Relaxed crystal structures

Sc4NiRh3 (P4/mmm), relaxed in r2SCAN:
{"group": "P4/mmm", "cell": {"a": 3.187, "c": 12.85}, "sites": [["Sc", "2g", 0, 0, 0.1212], ["Sc", "2g", 0, 0, 0.3736], ["Ni", "1c", 0.5, 0.5, 0], ["Rh", "1d", 0.5, 0.5, 0.5], ["Rh", "2h", 0.5, 0.5, 0.2469]]}

Ce2Ni2Rh4B (I4/mmm), relaxed in r2SCAN:
{"group": "I4/mmm", "cell": {"a": 5.793, "c": 7.893}, "sites": [["Ce", "4d", 0, 0.5, 0.25], ["Ni", "4e", 0, 0, 0.2552], ["Rh", "8h", 0.2568, 0.2568, 0], ["B", "2a", 0, 0, 0]]}

Nd2Ni5Rh5 (Pmmm), relaxed in r2SCAN:
{"group": "Pmmm", "cell": {"a": 3.995, "b": 5.236, "c": 8.799}, "sites": [["Nd", "1a", 0, 0, 0], ["Nd", "1g", 0, 0.5, 0.5], ["Ni", "1d", 0.5, 0, 0.5], ["Ni", "2q", 0, 0, 0.3462], ["Ni", "2r", 0, 0.5, 0.168], ["Rh", "1f", 0.5, 0.5, 0], ["Rh", "4v", 0.5, 0.2473, 0.2548]]}

Lu3NiRh2 (P4/mmm), relaxed in r2SCAN:
{"group": "P4/mmm", "cell": {"a": 3.297, "c": 10.06}, "sites": [["Lu", "1a", 0, 0, 0], ["Lu", "2g", 0, 0, 0.337], ["Ni", "1d", 0.5, 0.5, 0.5], ["Rh", "2h", 0.5, 0.5, 0.1691]]}

Dy4NiRh3 (Pmmm), relaxed in r2SCAN:
{"group": "Pmmm", "cell": {"a": 3.366, "b": 4.804, "c": 9.608}, "sites": [["Dy", "1a", 0, 0, 0], ["Dy", "1c", 0, 0, 0.5], ["Dy", "2r", 0, 0.5, 0.2473], ["Ni", "1f", 0.5, 0.5, 0], ["Rh", "1h", 0.5, 0.5, 0.5], ["Rh", "2s", 0.5, 0, 0.2499]]}

Th2Ni5Rh5 (Pmmm), relaxed in r2SCAN:
{"group": "Pmmm", "cell": {"a": 4.026, "b": 5.236, "c": 8.754}, "sites": [["Th", "1a", 0, 0, 0], ["Th", "1g", 0, 0.5, 0.5], ["Ni", "1d", 0.5, 0, 0.5], ["Ni", "2q", 0, 0, 0.3451], ["Ni", "2r", 0, 0.5, 0.1672], ["Rh", "1f", 0.5, 0.5, 0], ["Rh", "4v", 0.5, 0.2481, 0.2559]]}

CeNiRh2B (P4mm), relaxed in r2SCAN:
{"group": "P4mm", "cell": {"a": 3.981, "c": 4.484}, "sites": [["Ce", "1a", 0, 0, 0], ["Ni", "1b", 0.5, 0.5, 0.1265], ["Rh", "2c", 0.5, 0, 0.5002], ["B", "1b", 0.5, 0.5, 0.6922]]}
